Relaxed point defects in BaSr3Ti4O12 (I4mm)

Each is one defect in a periodic cell, named by the atoms that it adds and removes. Nearby atoms may have rearranged, and its site needn't be the most stable one. Unless it was free, the lattice is the bulk crystal's, which may come from another functional.

V in place of one Sr atom (Ba4O48Sr11Ti16V, atomic moments summing to 2.7 μB), loosely relaxed in r2SCAN:
80
Lattice="-7.8444 7.8444 0 7.8444 7.8444 0 0 7.8444 -7.9273" pbc="T T T"
O 1.989 9.766 -7.855
O -5.743 13.81 -7.862
O -2.116 13.781 -7.851
O 2.101 13.775 -7.853
O 5.728 13.812 -7.87
Ba 0.012 15.716 -7.905
O 5.839 17.603 -7.852
O -2.016 17.637 -7.846
O 2 17.654 -7.84
O -2.099 11.792 -5.959
O 2.083 11.795 -5.953
O 5.756 11.785 -5.956
O -0.005 13.611 -5.989
Ti -5.808 13.696 -6.003
Ti -1.932 13.719 -5.97
Ti 1.976 13.72 -5.966
Ti 5.824 13.693 -6.013
Ti -1.934 17.628 -5.963
Ti 2.025 17.622 -5.958
O -0.012 21.425 -6.025
Ti -1.882 9.807 -5.935
Ti 1.967 9.788 -5.932
O -0.006 10.061 -5.946
O -5.778 11.789 -5.939
O -3.963 17.479 -5.872
O 3.937 17.486 -5.871
O -0.016 17.782 -5.896
O -3.96 13.919 -5.756
O 3.942 13.917 -5.762
O -1.868 15.695 -5.815
O 1.851 15.696 -5.822
O -1.689 7.855 -5.717
O 1.661 7.862 -5.711
V -0.002 7.134 -4.565
Sr 0.031 11.756 -3.954
O -1.686 5.903 -3.899
O 1.66 5.918 -3.891
Sr -3.849 7.878 -3.933
Sr 3.928 7.878 -3.931
O -5.921 9.84 -3.904
O 5.901 9.844 -3.903
O -1.947 9.905 -3.893
O 1.939 9.908 -3.893
Ba -3.921 11.776 -3.931
Ba 3.938 11.774 -3.931
O -1.85 13.693 -3.911
O 1.835 13.699 -3.909
Sr 0.023 15.7 -3.946
Sr 0.027 19.536 -3.95
O 3.878 5.934 -2.062
O 3.934 13.782 -2.055
Ti -1.867 5.909 -1.989
Ti 1.959 5.918 -1.995
O -5.884 7.857 -1.989
O 5.852 7.856 -1.99
Ti -5.844 9.807 -1.996
Ti -1.89 9.79 -2.029
Ti 1.955 9.795 -2.033
Ti 5.901 9.807 -1.994
Ti -1.922 13.715 -2.019
Ti 2.017 13.726 -2.024
O -0.013 1.995 -1.936
O -1.966 3.945 -1.866
O 1.946 3.939 -1.873
O -1.998 7.874 -1.935
O 1.986 7.879 -1.928
O -3.933 9.8 -1.928
O 3.913 9.811 -1.922
O -0.003 9.922 -1.872
O -0.015 13.704 -1.852
O -1.996 11.797 -1.834
O 1.971 11.805 -1.837
O -0.007 5.835 -1.718
Sr 3.917 7.877 -0.053
Sr 0.03 3.898 -0.004
Ba -7.838 7.85 -0.013
Sr -3.871 7.871 -0.047
Sr -3.927 11.73 -0.038
Sr 0.031 11.743 -0.006
Sr 3.963 11.734 -0.039

V in place of one Sr atom (Ba4O48Sr11Ti16V, charge +2, atomic moments summing to 0.9 μB), loosely relaxed in r2SCAN:
80
Lattice="-7.8444 7.8444 0 7.8444 7.8444 0 0 7.8444 -7.9273" pbc="T T T"
Ba 0 7.823 -7.862
O 5.924 13.797 -7.926
O -2.15 17.525 -7.893
O 5.751 17.554 -7.898
Sr -3.937 11.814 -7.816
Sr 0.019 11.812 -7.829
Sr 3.896 11.802 -7.792
Sr -3.998 15.637 -7.774
Ba -0.009 15.69 -7.846
Sr 3.884 15.673 -7.789
Sr -0.002 19.633 -7.658
O 0.044 9.831 -6.169
O -2.004 11.805 -6.174
Ti -1.935 9.868 -6.008
O 2.04 11.769 -6.012
O 0.005 13.746 -5.951
O -3.923 13.758 -6.009
O 3.967 13.789 -5.987
O -5.869 15.667 -5.984
O 2.004 15.712 -5.986
O 0.014 17.69 -5.98
O -1.969 19.604 -5.999
O 0.019 5.841 -5.865
O -5.851 11.759 -5.901
Ti 1.878 9.829 -5.819
O 3.938 9.753 -5.825
Ti -5.906 13.727 -5.823
Ti -1.973 13.7 -5.817
Ti 1.878 13.686 -5.832
Ti 5.845 13.741 -5.812
O -1.947 15.7 -5.827
Ti -2.027 17.622 -5.802
Ti 1.916 17.636 -5.808
O -1.886 7.917 -5.698
O -3.822 9.771 -5.737
O 1.852 9.686 -3.98
O -2.029 13.7 -3.976
O 2.03 13.836 -4.004
Sr 3.853 15.639 -3.955
Sr -0.002 3.929 -3.903
O 2.001 5.943 -3.949
Sr 0.02 7.827 -3.925
Sr 3.88 7.825 -3.93
O 5.99 9.858 -3.905
O -1.257 10.468 -3.94
Ba -3.906 11.774 -3.919
Ba 3.854 11.764 -3.935
O 5.878 13.639 -3.945
Sr -0.02 15.614 -3.932
O 1.853 17.588 -3.945
V -0.279 11.479 -2.841
O -1.91 7.886 -2.187
O 1.667 11.696 -2.241
O -0.063 13.422 -2.222
O -3.895 9.733 -2.15
O 0.001 5.846 -2.013
O 3.92 9.798 -2.028
O -5.879 11.753 -1.987
O 1.857 15.623 -1.982
O -1.899 15.678 -2.045
O -0.005 2.016 -1.863
O -1.959 3.913 -1.854
Ti -1.988 5.863 -1.892
Ti 1.913 5.855 -1.879
O 3.933 5.908 -1.913
O 1.931 7.86 -1.95
Ti -5.921 9.819 -1.883
Ti 2.038 9.751 -1.866
Ti 5.904 9.838 -1.931
Ti 1.937 13.724 -1.945
O 3.878 13.693 -1.942
Ti -2.042 13.807 -1.871
Ti -2.09 9.7 -1.759
O -0.028 9.938 -1.766
O -1.883 11.735 -1.809
O -1.984 6.013 -0.057
O -5.692 9.799 -0.055
O 1.884 13.583 -0.078
O 1.964 5.848 -0.019
O 2.111 9.895 -0.006

V in place of one Sr atom (Ba4O48Sr11Ti16V, charge +3), loosely relaxed in HSE06:
80
Lattice="-7.8444 7.8444 0 7.8444 7.8444 0 0 7.8444 -7.9273" pbc="T T T"
O -2.048 17.625 -7.891
Ba -0.009 23.463 -7.869
Sr -3.992 11.799 -7.827
Sr -0.005 11.797 -7.792
Sr 3.858 11.79 -7.75
Sr 3.811 15.606 -7.795
Ba -0.011 15.674 -7.844
Sr -4 15.647 -7.729
Sr -0.002 19.626 -7.564
Ti -2.023 9.788 -6.173
O -0.026 9.761 -6.055
O -2.043 11.735 -6.099
O 2.018 11.751 -6.027
O -3.923 13.74 -6.004
O -0.012 13.769 -5.989
O 3.953 13.757 -5.966
O -5.872 15.654 -5.97
O 1.978 15.688 -5.962
O 0.016 5.839 -5.877
O -5.868 11.74 -5.927
O 5.881 11.757 -5.939
O -1.974 15.707 -5.889
O -3.898 17.608 -5.895
O 0.007 17.665 -5.93
O -3.858 9.739 -5.772
Ti 1.823 9.821 -5.783
Ti -5.916 13.727 -5.824
Ti -1.998 13.658 -5.794
Ti 1.831 13.657 -5.795
Ti 5.809 13.703 -5.789
Ti -2.06 17.589 -5.81
Ti 1.887 17.598 -5.788
O -1.933 7.895 -5.718
O -0.107 11.66 -4.256
O 1.979 5.908 -3.958
O 1.96 9.643 -3.996
O -2.074 13.779 -3.997
O 1.999 13.812 -3.983
Sr 3.836 15.626 -3.964
Sr -0.019 3.918 -3.919
Sr 0.028 7.761 -3.932
Sr 3.859 7.805 -3.948
O 5.932 9.801 -3.903
Ba 3.838 11.746 -3.932
Ba -3.95 11.77 -3.94
O 5.869 13.658 -3.942
Sr -0.04 15.599 -3.929
O 1.872 17.582 -3.943
V -0.038 11.714 -2.696
O -1.922 7.9 -2.146
O -3.875 9.775 -2.096
O -0.069 9.921 -2.089
O -1.83 11.681 -2.093
O 1.734 11.714 -2.089
O -0.04 13.497 -2.104
O 1.925 3.892 -1.985
O -0.015 5.832 -2.008
O 1.921 7.823 -1.954
O 3.892 9.778 -2.007
Ti 5.906 9.836 -2.006
O -1.946 15.644 -2.016
O 1.9 15.64 -1.971
O -0.036 1.975 -1.894
O -1.977 3.884 -1.886
Ti 1.889 5.817 -1.864
Ti -1.97 5.852 -1.877
O 3.912 5.851 -1.915
Ti 2.055 9.68 -1.875
Ti -5.933 9.826 -1.862
O 3.885 13.702 -1.944
Ti -2.094 13.812 -1.873
Ti 2.017 13.799 -1.89
Ti -2.07 9.713 -1.723
O -1.988 5.944 -0.068
O -5.785 9.794 -0.056
O 1.951 5.832 -0.03
O 5.712 9.666 -0.013
O 2.01 9.831 -0.038
O 1.931 13.635 -0.048
O -1.963 13.698 -0.027

V in place of one Sr atom (Ba4O48Sr11Ti16V, charge +2, atomic moments summing to 0.9 μB), loosely relaxed in HSE06:
80
Lattice="-7.8444 7.8444 0 7.8444 7.8444 0 0 7.8444 -7.9273" pbc="T T T"
Ba 0.014 7.82 -7.862
O -2.15 17.519 -7.891
O 5.765 17.56 -7.893
Sr -3.937 11.813 -7.811
Sr 0.021 11.809 -7.826
Sr 3.901 11.805 -7.775
Sr -4.003 15.629 -7.762
Ba 0.003 15.689 -7.843
Sr 3.882 15.675 -7.785
Sr 0.006 19.635 -7.633
O 0.05 9.829 -6.163
O -2.002 11.811 -6.17
Ti -1.944 9.862 -6.049
O 2.033 11.772 -6.017
O 0.007 13.746 -5.962
O -3.929 13.753 -6.01
O 3.972 13.787 -5.99
O -5.863 15.664 -5.989
O 2.01 15.716 -5.99
O 0.017 17.684 -5.967
O -1.96 19.603 -5.991
O 0.019 5.847 -5.869
O -5.859 11.761 -5.899
O -3.818 9.781 -5.753
Ti 1.866 9.826 -5.803
O 3.946 9.762 -5.839
Ti -5.899 13.73 -5.806
Ti -1.966 13.691 -5.802
Ti 1.877 13.681 -5.819
Ti 5.846 13.738 -5.795
O -1.953 15.705 -5.836
Ti -2.039 17.609 -5.805
Ti 1.917 17.627 -5.796
O -1.892 7.922 -5.711
O 1.997 5.941 -3.957
O 1.867 9.684 -4.001
O -2.035 13.708 -3.995
O 5.873 13.652 -3.953
O 2.021 13.826 -4.024
Sr 3.853 15.635 -3.951
O 1.868 17.586 -3.956
Sr 0.002 3.934 -3.915
Sr 0.014 7.834 -3.925
Sr 3.877 7.824 -3.92
O 5.965 9.842 -3.898
O -1.229 10.506 -3.918
Ba -3.898 11.77 -3.923
Ba 3.857 11.763 -3.938
Sr -0.018 15.606 -3.926
V -0.281 11.483 -2.824
O -1.914 7.895 -2.178
O 1.66 11.689 -2.24
O -0.078 13.422 -2.217
O -3.891 9.739 -2.141
O -0.004 5.85 -2.013
O 1.93 7.864 -1.954
O 3.91 9.805 -2.016
Ti 5.921 9.846 -1.962
O -5.889 11.75 -1.996
O 3.865 13.684 -1.953
O 1.851 15.613 -1.993
O -1.91 15.673 -2.034
O -0.016 2.004 -1.884
O -1.96 3.909 -1.87
Ti -1.974 5.857 -1.885
Ti 1.917 5.856 -1.871
O 3.936 5.898 -1.921
Ti -5.912 9.825 -1.879
Ti 1.943 13.725 -1.931
Ti 2.048 9.754 -1.843
O -0.038 9.953 -1.753
O -1.876 11.732 -1.799
Ti -2.04 13.812 -1.846
Ti -2.093 9.693 -1.74
O -1.989 6.009 -0.082
O -5.707 9.797 -0.082
O 1.886 13.587 -0.088
O 1.967 5.848 -0.039
O 5.917 5.957 -0.002
O 2.101 9.892 -0.009

V in place of one Sr atom (Ba4O48Sr11Ti16V, charge +1, atomic moments summing to 1.9 μB), relaxed in HSE06:
80
Lattice="-7.8444 7.8444 0 7.8444 7.8444 0 0 7.8444 -7.9273" pbc="T T T"
O 2.069 9.852 -7.85
O 5.728 17.692 -7.852
O -5.901 13.741 -7.814
O -1.94 13.669 -7.809
O 1.9 13.666 -7.825
O 5.862 13.736 -7.822
O -2.115 17.663 -7.822
O 2.084 17.656 -7.83
Ti -2.039 9.712 -6.044
O -0.024 9.683 -5.999
Ti 2.048 9.722 -6.035
Ti -5.791 13.682 -5.982
Ti 5.929 13.668 -5.981
Ti 1.974 13.753 -5.965
Ti -1.917 17.638 -5.985
Ti 1.981 17.651 -5.986
O 5.939 11.764 -5.882
O -3.921 13.615 -5.93
O 3.843 13.599 -5.942
Ti -1.847 13.756 -5.944
O -2.109 15.71 -5.887
O 2.071 15.705 -5.881
O -0.016 17.6 -5.934
O 1.862 19.603 -5.892
O -0.044 5.932 -5.833
O 2.048 7.858 -5.821
O -3.892 9.909 -5.779
O 3.85 9.903 -5.782
O 1.529 11.762 -5.755
O -0.024 13.969 -5.814
O 5.741 15.705 -5.844
O -1.568 11.756 -5.75
V 0.004 11.104 -4.679
Sr 0.023 7.762 -3.976
Sr -7.809 11.759 -3.975
O -2.021 5.909 -3.888
O 1.965 5.882 -3.893
O -1.554 9.944 -3.874
O 1.514 9.962 -3.87
Ba -3.841 11.781 -3.929
Ba 3.884 11.778 -3.932
O -2.024 13.83 -3.864
O 2.004 13.823 -3.863
Sr 3.921 15.641 -3.931
Sr -3.861 15.655 -3.939
Sr 0.042 15.676 -3.939
O -1.907 17.625 -3.901
O 1.869 17.636 -3.902
Ti -5.792 9.785 -2.057
O 3.819 9.753 -2.071
Ti 5.938 9.791 -2.056
O -0.039 5.818 -1.984
Ti -1.931 5.872 -2.039
Ti 2.004 5.867 -2.039
O -1.937 7.887 -1.967
O 1.879 7.874 -1.985
O -3.916 9.766 -2.046
Ti 1.951 9.83 -1.997
Ti -1.822 9.851 -1.989
Ti -1.871 13.707 -2.039
Ti 1.973 13.704 -2.041
O -0.046 2.024 -1.887
O -2.037 3.927 -1.911
O 1.969 3.925 -1.918
O 3.868 5.947 -1.869
O -3.937 5.959 -1.858
O -5.905 7.88 -1.912
O 5.845 7.873 -1.894
O -0.018 13.744 -1.914
O -2.037 11.804 -1.819
O 2.005 11.806 -1.811
O -0.026 9.901 -1.644
Sr 0.027 3.922 -0.094
Sr -3.854 7.816 -0.065
Sr 3.916 7.804 -0.072
Sr -3.878 11.797 -0.055
Sr 3.927 11.811 -0.069
Ba 0.012 7.821 -0.003
Sr 0.04 11.822 -0.011
Ba 0.015 15.674 -0.005

V in place of one Sr atom (Ba4O48Sr11Ti16V, atomic moments summing to 2.7 μB), relaxed in HSE06:
80
Lattice="-7.8444 7.8444 0 7.8444 7.8444 0 0 7.8444 -7.9273" pbc="T T T"
Ba -7.83 15.682 -7.924
Ba 0.011 15.676 -7.923
O 2.047 9.846 -7.845
O -5.907 13.735 -7.821
O -1.952 13.693 -7.825
O 1.914 13.689 -7.835
O 5.872 13.727 -7.829
O -2.088 17.671 -7.827
O 2.056 17.662 -7.829
O 5.751 17.687 -7.85
Ti -2.009 9.747 -6.022
O -0.026 9.696 -5.981
Ti 2.033 9.756 -6.012
Ti -5.809 13.696 -5.983
Ti -1.863 13.713 -5.953
Ti 1.972 13.704 -5.967
Ti 5.92 13.686 -5.984
Ti -1.921 17.632 -5.986
Ti 1.987 17.637 -5.986
O 5.934 11.771 -5.877
O 3.865 13.64 -5.942
O -3.929 13.652 -5.929
O -2.083 15.715 -5.881
O 2.045 15.714 -5.871
O 5.757 15.701 -5.854
O -0.02 17.615 -5.921
O 1.868 19.614 -5.884
O -0.038 5.934 -5.829
O 2.034 7.858 -5.828
O -3.911 9.882 -5.806
O 3.869 9.879 -5.808
O -1.717 11.773 -5.809
O 1.676 11.777 -5.806
O -0.021 13.914 -5.839
V -0.003 11.134 -4.591
Sr 0.027 7.786 -3.985
Sr -7.812 11.762 -3.98
Sr -3.87 15.667 -3.955
Sr 0.041 15.668 -3.966
O -2.012 5.915 -3.883
O 1.96 5.891 -3.886
O 5.933 9.786 -3.89
O -1.711 9.886 -3.88
O 1.671 9.906 -3.877
Ba -3.863 11.778 -3.938
Ba 3.898 11.776 -3.938
O -2.021 13.823 -3.871
O 2.003 13.817 -3.869
Sr 3.931 15.657 -3.949
O 1.873 17.643 -3.889
O -0.037 5.823 -1.973
Ti -1.929 5.882 -2.027
Ti 2.009 5.88 -2.027
O 1.895 7.863 -1.965
Ti -5.809 9.79 -2.04
O -3.93 9.767 -2.01
Ti -1.845 9.846 -2.015
Ti 1.965 9.832 -2.022
O 3.848 9.754 -2.027
Ti 5.934 9.793 -2.042
Ti -1.874 13.705 -2.044
Ti 1.977 13.707 -2.044
O -0.042 2.028 -1.881
O -2.031 3.929 -1.902
O 1.964 3.927 -1.905
O 3.878 5.941 -1.871
O -3.943 5.954 -1.859
O -5.912 7.872 -1.913
O -1.949 7.875 -1.947
O 5.856 7.865 -1.898
O -0.019 13.735 -1.92
O -2.039 11.797 -1.833
O 2.005 11.799 -1.822
O -0.024 9.881 -1.723
Sr 0.028 3.919 -0.063
Sr 3.924 7.815 -0.052
Sr 3.933 11.801 -0.052
Sr -3.862 7.825 -0.046
Sr -3.886 11.788 -0.045
Sr 0.041 11.798 -0.019

V in place of one Sr atom (Ba4O48Sr11Ti16V, charge -1, atomic moments summing to 1.8 μB), loosely relaxed in HSE06:
80
Lattice="-7.8444 7.8444 0 7.8444 7.8444 0 0 7.8444 -7.9273" pbc="T T T"
O -2.078 9.846 -7.844
O 2.05 9.854 -7.843
O -5.899 13.73 -7.823
O -1.948 13.691 -7.823
O 1.924 13.684 -7.832
O 5.87 13.732 -7.822
O -2.071 17.67 -7.824
O 2.051 17.671 -7.827
Ti -2.019 9.74 -6.01
O -0.02 9.699 -5.979
Ti 2.034 9.749 -6.003
Ti -5.82 13.683 -5.976
Ti 1.96 13.7 -5.956
Ti 5.911 13.677 -5.976
Ti -1.926 17.626 -5.978
Ti 1.975 17.632 -5.979
O 5.937 11.774 -5.879
O -3.927 13.646 -5.929
O 3.869 13.639 -5.932
Ti -1.866 13.706 -5.945
O -2.078 15.721 -5.879
O 2.048 15.723 -5.88
O -0.014 17.611 -5.92
O 1.868 19.619 -5.881
O -0.034 5.942 -5.832
O 2.042 7.861 -5.839
O -3.908 9.892 -5.814
O 3.874 9.888 -5.812
O -1.711 11.781 -5.811
O 1.675 11.785 -5.805
O -0.016 13.931 -5.846
O 5.757 15.705 -5.847
V -0.007 11.137 -4.581
Sr 0.009 7.782 -3.967
Sr -7.829 11.763 -3.96
O -2.002 5.909 -3.891
O 1.964 5.898 -3.897
O -1.715 9.878 -3.891
O 1.683 9.888 -3.895
Ba -3.871 11.773 -3.929
Ba 3.887 11.772 -3.931
O -2.019 13.832 -3.885
O 1.999 13.832 -3.886
Sr -3.889 15.667 -3.938
Sr 0.02 15.674 -3.943
Sr 3.908 15.66 -3.931
O -1.909 17.633 -3.9
O 1.884 17.637 -3.9
O -0.008 5.825 -1.973
Ti -1.964 5.892 -2.021
Ti 1.977 5.895 -2.022
O 1.941 7.848 -1.96
Ti -5.852 9.795 -2.037
O -3.908 9.769 -2.007
Ti -1.883 9.849 -2.011
O 3.898 9.764 -2.013
Ti 5.878 9.796 -2.04
Ti 1.912 9.851 -2.013
Ti -1.914 13.716 -2.036
Ti 1.936 13.713 -2.036
O -0.01 2.019 -1.891
O -1.987 3.925 -1.909
O 1.983 3.923 -1.913
O -3.913 5.935 -1.867
O 3.904 5.928 -1.874
O -5.878 7.873 -1.907
O -1.937 7.855 -1.947
O 5.88 7.866 -1.902
O -0.005 13.733 -1.918
O -2 11.797 -1.827
O 2.01 11.798 -1.829
O -0.007 9.865 -1.729
Sr 0.019 3.912 -0.086
Sr -3.872 7.821 -0.06
Sr 3.906 7.814 -0.066
Sr -3.894 11.788 -0.067
Sr 3.929 11.795 -0.067
Ba -7.832 7.84 0
Ba 0.013 7.826 -0.004
Sr 0.023 11.8 -0.045
